Relaxed structures: Cmcm NiB(110) on P-31m Ta2N(10-10)

9 cells of NiB(110) on 4 of Ta2N(10-10), with [1-1-6] along [0001]; the film is strained by +1.5% and −2.1% in the plane and +0.6% along its normal. The learned potential PET-MAD placed the film on the substrate, for up to three pairs of terminations. DFT then relaxed up to 6 Å on each side of the interface, with the rest of the substrate held and the rest of the film rigid, and the same atoms of each slab alone.

The interface (72 B, 36 N, 72 Ni and 72 Ta atoms), relaxed in r2SCAN+rVV10:
252
Lattice="-9.8464 0 0 -4.9232 -10.5583 0 0 0 38.4" pbc="T T F"
N -12.31 -7.917 7.457
N -7.387 -7.917 7.457
N -7.387 -2.638 7.457
N -2.464 -2.638 7.457
Ta -11.28 -9.631 7.611
Ta -6.357 -9.631 7.611
Ta -8.423 -6.211 7.603
Ta -3.5 -6.211 7.603
Ta -11.28 -4.352 7.611
Ta -6.357 -4.352 7.611
Ta -8.423 -0.932 7.603
Ta -3.5 -0.932 7.603
N -9.847 -5.278 8.917
N -4.923 -5.278 8.917
N -4.923 0.001 8.917
N 0 0.001 8.917
Ta -13.561 -8.822 8.987
Ta -8.638 -8.822 8.987
Ta -11.055 -7.019 8.984
Ta -6.132 -7.019 8.984
Ta -8.638 -3.543 8.987
Ta -3.715 -3.543 8.987
Ta -6.132 -1.74 8.984
Ta -1.209 -1.74 8.984
Ta -11.064 -9.696 10.516
Ta -6.141 -9.696 10.516
N -12.307 -7.916 10.51
N -7.384 -7.916 10.51
Ta -8.638 -6.141 10.516
Ta -3.715 -6.141 10.516
Ta -11.064 -4.417 10.516
Ta -6.141 -4.417 10.516
N -7.384 -2.637 10.51
N -2.461 -2.637 10.51
Ta -8.638 -0.862 10.516
Ta -3.715 -0.862 10.516
Ta -13.549 -8.792 12.044
Ta -8.626 -8.792 12.044
Ta -11.067 -7.048 12.042
Ta -6.143 -7.048 12.042
N -12.308 -5.281 12.04
N -7.385 -5.281 12.04
Ta -8.626 -3.513 12.044
Ta -3.703 -3.513 12.044
Ta -6.143 -1.769 12.042
Ta -1.22 -1.769 12.042
N -7.385 -0.001 12.04
N -2.461 -0.001 12.04
Ta -11.059 -9.678 13.565
Ta -6.136 -9.678 13.565
N -9.846 -7.919 13.565
N -4.923 -7.919 13.565
Ta -8.634 -6.159 13.565
Ta -3.71 -6.159 13.565
Ta -11.059 -4.399 13.565
Ta -6.136 -4.399 13.565
N -9.846 -2.64 13.565
N -4.923 -2.64 13.565
Ta -8.634 -0.88 13.565
Ta -3.71 -0.88 13.565
N -7.395 -10.556 15.095
Ta -13.543 -8.795 15.076
Ta -8.635 -8.802 15.085
Ta -11.076 -7.044 15.079
Ta -6.136 -7.033 15.079
N -7.373 -5.279 15.092
N -2.462 -5.275 15.092
Ta -8.62 -3.52 15.075
Ta -3.703 -3.513 15.087
Ta -6.136 -1.765 15.096
Ta -1.225 -1.756 15.077
N -7.383 -0.005 15.095
Ta -11.072 -9.704 16.643
Ta -6.135 -9.668 16.6
N -12.305 -7.917 16.612
N -7.387 -7.918 16.601
Ta -8.634 -6.167 16.596
Ta -3.701 -6.138 16.63
Ta -11.039 -4.375 16.591
N -7.375 -2.647 16.62
N -2.468 -2.627 16.618
Ta -8.653 -0.899 16.597
Ta -6.135 -4.42 16.655
Ta -3.713 -0.858 16.65
Ta -13.591 -8.761 18.115
Ta -8.704 -8.825 18.146
Ta -11.017 -7.064 18.123
Ta -6.066 -7.015 18.126
Ta -3.764 -3.485 18.131
N -4.944 -10.53 18.211
N -9.842 -5.288 18.196
N -4.896 -5.263 18.249
Ta -8.627 -3.542 18.153
Ta -6.087 -1.794 18.154
Ta -1.239 -1.727 18.162
N -4.949 -0.022 18.25
N -7.386 -7.901 19.415
N -12.301 -7.907 19.52
Ta -8.447 -6.219 19.526
Ta -11.237 -4.345 19.486
N -7.365 -2.669 19.526
Ta -8.483 -0.928 19.485
Ta -6.303 -9.551 19.564
N -2.496 -2.617 19.555
Ta -11.29 -9.718 19.713
Ta -3.486 -6.106 19.699
Ta -6.192 -4.415 19.839
Ta -3.645 -0.876 19.818
Ni -3.614 -3.34 21.026
Ni -6.386 -2.006 21.081
Ni -9.269 -9.147 21.213
Ni -5.361 -6.903 21.289
Ni -12.353 -7.988 21.433
Ni -6.804 -10.478 21.663
Ni -7.946 -5.567 21.694
B -4.461 -5.097 21.699
Ni -10.501 -4.57 21.651
Ni -9.219 -0.945 21.657
B -5.399 -0.334 21.712
B -13.108 -9.813 21.817
B -6.051 -8.649 21.982
B -8.69 -7.433 22.043
B -11.482 -6.297 21.958
B -2.665 -4.88 22.012
B -7.085 -3.803 22.041
B -9.851 -2.782 22.032
B -5.373 -3.644 22.119
B -2.798 -1.657 22.07
B -11.31 -9.525 22.172
B -4.304 -8.388 22.221
B -3.731 -0.166 22.275
B -7.004 -7.179 22.388
B -9.745 -6.136 22.353
B -8.119 -2.441 22.352
B -1.073 -1.459 22.442
Ni -4.613 -1.92 22.995
Ni -10.515 -7.825 23.105
Ni -3.475 -6.546 23.069
Ni -1.886 -3.141 23.131
Ni -7.219 -0.711 23.103
Ni -7.82 -8.923 23.213
Ni -6.095 -5.394 23.181
Ni -5.099 -10.042 23.282
Ni -8.868 -4.159 23.322
Ni -9.991 -10.114 23.863
Ni -12.711 -8.912 23.884
Ni -3.996 -4.232 23.853
Ni -5.597 -7.737 23.957
Ni -8.349 -6.555 24.012
Ni -11.109 -5.418 23.969
Ni -6.688 -3.039 23.958
Ni -9.448 -1.86 24.03
Ni -2.388 -0.727 23.998
B -6.452 -9.518 24.749
B -9.194 -8.373 24.71
B -11.923 -7.201 24.675
B -4.78 -6.007 24.694
B -7.508 -4.833 24.74
B -10.293 -3.668 24.737
B -3.208 -2.526 24.678
B -5.888 -1.313 24.687
B -8.604 -0.124 24.705
B -11.798 -10.44 25.04
B -3.052 -5.75 25.026
B -4.169 -1.083 25.035
B -4.678 -9.252 25.11
B -7.438 -8.097 25.105
B -10.179 -6.933 25.062
B -5.764 -4.577 25.077
B -8.514 -3.387 25.143
B -1.44 -2.245 25.075
Ni -10.989 -8.725 25.833
Ni -3.851 -7.543 25.843
Ni -2.273 -4.023 25.838
Ni -4.972 -2.861 25.847
Ni -8.291 -9.892 25.86
Ni -6.6 -6.373 25.865
Ni -9.367 -5.193 25.868
Ni -7.683 -1.67 25.866
Ni -0.61 -0.497 25.868
Ni -13.167 -9.87 26.657
Ni -6.055 -8.697 26.657
Ni -8.791 -7.524 26.657
Ni -11.526 -6.351 26.657
Ni -4.414 -5.177 26.657
Ni -7.149 -4.004 26.657
Ni -9.885 -2.831 26.657
Ni -2.773 -1.658 26.657
Ni -5.508 -0.485 26.657
B -6.88 -10.485 27.426
B -9.615 -9.312 27.426
B -12.35 -8.139 27.426
B -5.239 -6.966 27.426
B -7.974 -5.793 27.426
B -10.709 -4.619 27.426
B -3.598 -3.446 27.426
B -6.333 -2.273 27.426
B -9.068 -1.1 27.426
B -5.127 -10.218 27.788
B -7.862 -9.044 27.788
B -10.597 -7.871 27.788
B -3.486 -6.698 27.788
B -6.221 -5.525 27.788
B -8.956 -4.352 27.788
B -1.844 -3.179 27.788
B -4.58 -2.006 27.788
B -7.315 -0.833 27.788
Ni -11.414 -9.646 28.524
Ni -4.303 -8.473 28.524
Ni -7.038 -7.3 28.524
Ni -9.773 -6.127 28.524
Ni -2.662 -4.954 28.524
Ni -5.397 -3.78 28.524
Ni -8.132 -2.607 28.524
Ni -1.021 -1.434 28.524
Ni -3.756 -0.261 28.524
Ni -6.5 -9.671 29.332
Ni -9.235 -8.498 29.332
Ni -11.97 -7.325 29.332
Ni -4.859 -6.152 29.332
Ni -7.594 -4.979 29.332
Ni -10.329 -3.805 29.332
Ni -3.218 -2.632 29.332
Ni -5.953 -1.459 29.332
Ni -8.688 -0.286 29.332
B -10.033 -10.193 30.273
B -12.768 -9.02 30.273
B -5.657 -7.847 30.273
B -8.392 -6.674 30.273
B -11.127 -5.501 30.273
B -4.016 -4.328 30.273
B -6.751 -3.155 30.273
B -9.486 -1.982 30.273
B -2.375 -0.808 30.273
B -8.283 -9.93 30.495
B -11.018 -8.757 30.495
B -3.907 -7.583 30.495
B -6.642 -6.41 30.495
B -9.377 -5.237 30.495
B -2.266 -4.064 30.495
B -5.001 -2.891 30.495
B -7.736 -1.718 30.495
B -0.625 -0.544 30.495
Ni -11.823 -10.543 30.997
Ni -4.712 -9.37 30.997
Ni -7.447 -8.197 30.997
Ni -10.182 -7.024 30.997
Ni -3.071 -5.851 30.997
Ni -5.806 -4.678 30.997
Ni -8.541 -3.504 30.997
Ni -1.429 -2.331 30.997
Ni -4.165 -1.158 30.997

The strained slab of Cmcm NiB(110) alone (72 B and 72 Ni atoms), relaxed in r2SCAN+rVV10:
144
Lattice="-9.8464 0 0 -4.9232 -10.5583 0 0 0 23.04" pbc="T T F"
B -11.621 -10.033 6.838
Ni -9.796 -9.241 6.798
Ni -12.279 -8.189 6.819
Ni -5.389 -6.922 6.811
Ni -7.878 -5.807 6.819
B -2.86 -5.356 6.832
Ni -10.884 -4.545 6.811
Ni -3.498 -3.489 6.808
Ni -6.368 -2.213 6.764
B -1.298 -1.964 6.763
Ni -9.292 -1.069 6.803
Ni -1.852 -0.033 6.838
B -7.214 -7.642 6.883
B -13.259 -9.875 7.238
B -6.023 -8.763 7.276
B -8.857 -7.498 7.253
B -11.476 -6.393 7.27
B -4.469 -5.173 7.26
B -7.143 -3.991 7.282
B -9.87 -2.88 7.291
B -2.858 -1.657 7.281
B -5.471 -0.506 7.282
B -9.748 -6.018 7.549
B -5.374 -3.704 7.517
B -8.161 -2.569 7.458
B -3.758 -0.169 7.526
B -4.3 -8.395 7.552
Ni -7.857 -8.975 8.348
Ni -3.473 -6.629 8.378
Ni -8.937 -4.286 8.384
Ni -4.548 -1.945 8.395
Ni -7.352 -0.734 8.387
Ni -5.061 -10.088 8.488
Ni -10.532 -7.725 8.473
Ni -6.155 -5.363 8.465
Ni -1.795 -3.022 8.511
Ni -9.978 -10.138 9.256
Ni -12.766 -8.931 9.265
Ni -5.626 -7.772 9.265
Ni -8.379 -6.589 9.267
Ni -11.087 -5.424 9.272
Ni -4.01 -4.247 9.275
Ni -6.75 -3.064 9.264
Ni -9.417 -1.94 9.269
Ni -2.419 -0.707 9.274
B -6.471 -9.547 9.968
B -9.181 -8.385 9.973
B -11.936 -7.203 9.968
B -4.808 -6.037 9.975
B -7.552 -4.866 9.984
B -10.29 -3.685 9.988
B -3.18 -2.515 9.994
B -5.929 -1.337 9.96
B -8.637 -0.17 9.989
B -11.812 -10.447 10.303
B -7.441 -8.108 10.306
B -3.061 -5.759 10.311
B -8.539 -3.437 10.35
B -1.414 -2.214 10.338
B -4.177 -1.085 10.346
B -4.706 -9.279 10.36
B -10.174 -6.941 10.354
B -5.8 -4.593 10.353
Ni -8.264 -9.891 11.146
Ni -11.001 -8.728 11.126
Ni -3.883 -7.545 11.146
Ni -6.625 -6.385 11.132
Ni -2.244 -4.027 11.123
Ni -4.998 -2.857 11.15
Ni -7.712 -1.683 11.14
Ni -0.611 -0.509 11.128
Ni -9.36 -5.208 11.155
Ni -13.178 -9.877 11.924
Ni -6.067 -8.704 11.924
Ni -8.802 -7.531 11.924
Ni -11.537 -6.358 11.924
Ni -4.426 -5.185 11.924
Ni -7.161 -4.012 11.924
Ni -9.896 -2.838 11.924
Ni -2.785 -1.665 11.924
Ni -5.52 -0.492 11.924
B -6.891 -10.492 12.693
B -9.626 -9.319 12.693
B -12.361 -8.146 12.693
B -5.25 -6.973 12.693
B -7.985 -5.8 12.693
B -10.72 -4.627 12.693
B -3.609 -3.454 12.693
B -6.344 -2.28 12.693
B -9.079 -1.107 12.693
B -5.138 -10.225 13.056
B -7.873 -9.052 13.056
B -10.608 -7.879 13.056
B -3.497 -6.706 13.056
B -6.232 -5.532 13.056
B -8.967 -4.359 13.056
B -1.856 -3.186 13.056
B -4.591 -2.013 13.056
B -7.326 -0.84 13.056
Ni -11.426 -9.654 13.791
Ni -4.314 -8.48 13.791
Ni -7.05 -7.307 13.791
Ni -9.785 -6.134 13.791
Ni -2.674 -4.961 13.791
Ni -5.409 -3.788 13.791
Ni -8.144 -2.615 13.791
Ni -1.032 -1.442 13.791
Ni -3.768 -0.268 13.791
Ni -6.512 -9.679 14.6
Ni -9.247 -8.505 14.6
Ni -11.982 -7.332 14.6
Ni -4.87 -6.159 14.6
Ni -7.606 -4.986 14.6
Ni -10.341 -3.813 14.6
Ni -3.229 -2.64 14.6
Ni -5.965 -1.467 14.6
Ni -8.7 -0.293 14.6
B -10.045 -10.201 15.541
B -12.78 -9.028 15.541
B -5.668 -7.855 15.541
B -8.404 -6.681 15.541
B -11.139 -5.508 15.541
B -4.027 -4.335 15.541
B -6.763 -3.162 15.541
B -9.498 -1.989 15.541
B -2.386 -0.816 15.541
B -8.294 -9.937 15.762
B -11.03 -8.764 15.762
B -3.918 -7.591 15.762
B -6.653 -6.418 15.762
B -9.389 -5.245 15.762
B -2.277 -4.071 15.762
B -5.012 -2.898 15.762
B -7.747 -1.725 15.762
B -0.636 -0.552 15.762
Ni -11.834 -10.551 16.264
Ni -4.723 -9.377 16.264
Ni -7.458 -8.204 16.264
Ni -10.193 -7.031 16.264
Ni -3.082 -5.858 16.264
Ni -5.817 -4.685 16.264
Ni -8.552 -3.512 16.264
Ni -1.441 -2.339 16.264
Ni -4.176 -1.165 16.264
